Relaxed surfaces of Cu2SnIn3 (Fmm2)

Miller indices refer to the conventional cell with roughly a = 5.4 Å, b = 9.2 Å, c = 9.4 Å. A slab's termination, or an adsorbate's site, needn't be the most stable one. Unless it was free, the lattice is the bulk crystal's, which may come from another functional.

A (001) slab (6 Cu, 9 In and 3 Sn atoms), relaxed in PBEsol with the first 6 atoms held:
18
Lattice="5.3411 0 0 -2.6706 4.6115 0 0 0 26.9322" pbc="T T F"
In 0 1.501 11.874
In 2.671 3.111 11.874
Sn 2.671 0 13.392
Cu -1.335 2.306 14.231
Cu 1.335 2.306 14.231
In 0 0 15.059
In 2.671 1.54 7.142
In 0 3.072 7.142
Sn 0 0 8.517
Cu -1.335 2.306 9.598
Cu 1.335 2.306 9.598
In 2.671 0 10.273
In 2.671 1.497 16.527
In 0 3.114 16.527
Sn 0 0 18.14
Cu -1.335 2.306 18.794
Cu 1.335 2.306 18.794
In 2.671 0 19.62

A (001) slab (6 Cu, 9 In and 3 Sn atoms), relaxed in PBEsol with the first 6 atoms held:
18
Lattice="5.3411 0 0 -2.6706 4.6115 0 0 0 26.9328" pbc="T T F"
Sn 2.671 0 11.874
Cu -1.335 2.306 12.713
Cu 1.335 2.306 12.713
In 0 0 13.54
In 2.671 1.501 15.059
In 0 3.111 15.059
Sn 0 0 7.26
Cu -1.335 2.306 8.152
Cu 1.335 2.306 8.152
In 2.671 0 8.729
In 0 1.494 10.385
In 2.671 3.118 10.385
Sn 0 0 16.669
Cu -1.335 2.306 17.387
Cu 1.335 2.306 17.387
In 2.671 0 18.395
In 0 1.544 19.854
In 2.671 3.067 19.854

A (010) slab (6 Cu, 9 In and 3 Sn atoms), relaxed in PBEsol with the first 6 atoms held:
18
Lattice="5.3411 0 0 -2.6706 4.7036 0 0 0 26.674" pbc="T T F"
Sn 2.671 1.515 11.782
In 0 3.182 11.782
In 2.671 4.701 13.282
Cu -1.335 2.354 14.087
Cu 1.335 2.354 14.087
In 0 4.701 14.892
Sn 0 1.638 7.18
In 2.671 3.214 7.176
In 2.671 0.041 8.472
Cu -1.317 2.352 9.538
Cu 1.317 2.352 9.538
In 2.671 4.692 10.191
Sn 0 1.531 16.347
In 2.671 3.214 16.329
In 2.671 0.026 18.088
Cu -1.34 2.382 18.553
Cu 1.34 2.382 18.553
In 0 0.031 19.369

A (111) slab (8 Cu, 12 In and 4 Sn atoms), relaxed in PBEsol with the first 10 atoms held:
24
Lattice="5.329 0 0 -1.3383 5.2407 0 0 0 29.5943" pbc="T T F"
Cu 0.012 0.075 11.688
In 3.975 2.513 12.048
In 1.378 1.849 13.398
Cu 0.012 4.296 13.763
In 2.677 5.039 14.128
Sn 4.015 2.524 15.467
Cu 1.35 3.277 15.837
In 1.323 0.474 16.197
In 2.716 5.052 17.546
Cu 2.689 2.258 17.911
Sn -0.048 2.012 7.225
In 1.377 4.756 7.709
Cu 2.622 2.181 7.77
In 4.005 4.031 9.183
Cu 4.013 1.135 9.684
In 1.298 1.844 10.027
Sn 1.328 4.567 11.281
In 0.033 3.01 18.309
Sn 1.411 0.488 19.608
Cu 4.032 1.206 19.899
In 2.666 3.564 20.437
Cu 0.069 0.188 21.866
In -0.008 2.865 21.878
In 2.754 0.459 22.513

A (113) slab (10 Cu, 15 In and 5 Sn atoms), relaxed in PBEsol with the first 9 atoms held:
30
Lattice="5.329 0 0 1.3141 8.378 0 0 0 26.0171" pbc="T T F"
Cu 1.326 5.875 11.062
Cu 2.664 3.963 12.36
In 5.289 7.815 12.582
Sn 1.338 1.579 12.963
In 5.329 4.427 13.045
In 2.692 6.57 13.426
Cu 4.003 2.05 13.657
Cu 5.341 0.138 14.955
In 2.637 3.99 15.177
In 3.928 7.214 7.289
Cu 1.262 3.105 7.541
Sn 5.334 0.737 7.646
In 3.918 3.63 7.627
In 1.246 5.743 8.03
Cu 2.675 1.298 8.573
Cu 5.339 7.768 9.765
In 1.296 3.252 10.123
Sn 3.99 5.392 10.225
In 2.63 8.194 10.38
In 4.042 1.997 10.801
Sn 5.342 6.199 15.606
In 2.693 0.66 15.807
In 5.369 2.722 15.906
Cu 2.662 6.625 16.229
Cu 4.006 4.684 17.44
In 0.125 0.199 17.975
In 1.368 5.177 18.277
Sn 2.79 2.328 18.383
Cu 5.423 2.848 18.498
In 4.1 7.153 18.686

A (110) slab (10 Cu, 15 In and 5 Sn atoms), relaxed in PBEsol:
30
Lattice="5.329 0 0 0 9.4072 0 0 0 25.088" pbc="T T F"
In 2.756 0.009 7.353
In 1.367 3.093 7.798
Sn 1.357 6.386 7.849
Cu 4.043 2.267 8.186
Cu 4.039 7.153 8.2
In 0.128 0.005 8.513
In 4.025 4.698 9.146
Sn 2.659 1.521 10.335
Cu 0.033 2.35 10.331
Cu 0.05 7.025 10.317
In 2.659 7.873 10.34
In 1.39 4.695 10.875
In 5.312 9.384 11.737
Cu 1.35 2.406 12.544
In 4.015 3.225 12.544
Sn 4.015 6.126 12.544
Cu 1.35 6.986 12.544
In 2.718 9.384 13.351
In 1.311 4.695 14.213
In 0.042 7.873 14.748
Sn 0.041 1.521 14.753
Cu 2.668 2.35 14.757
Cu 2.651 7.025 14.772
In 4.005 4.698 15.942
In 2.573 0.005 16.575
Cu 3.986 2.267 16.902
Cu 3.991 7.153 16.888
Sn 1.344 6.386 17.239
In 1.334 3.093 17.29
In 5.274 0.009 17.735
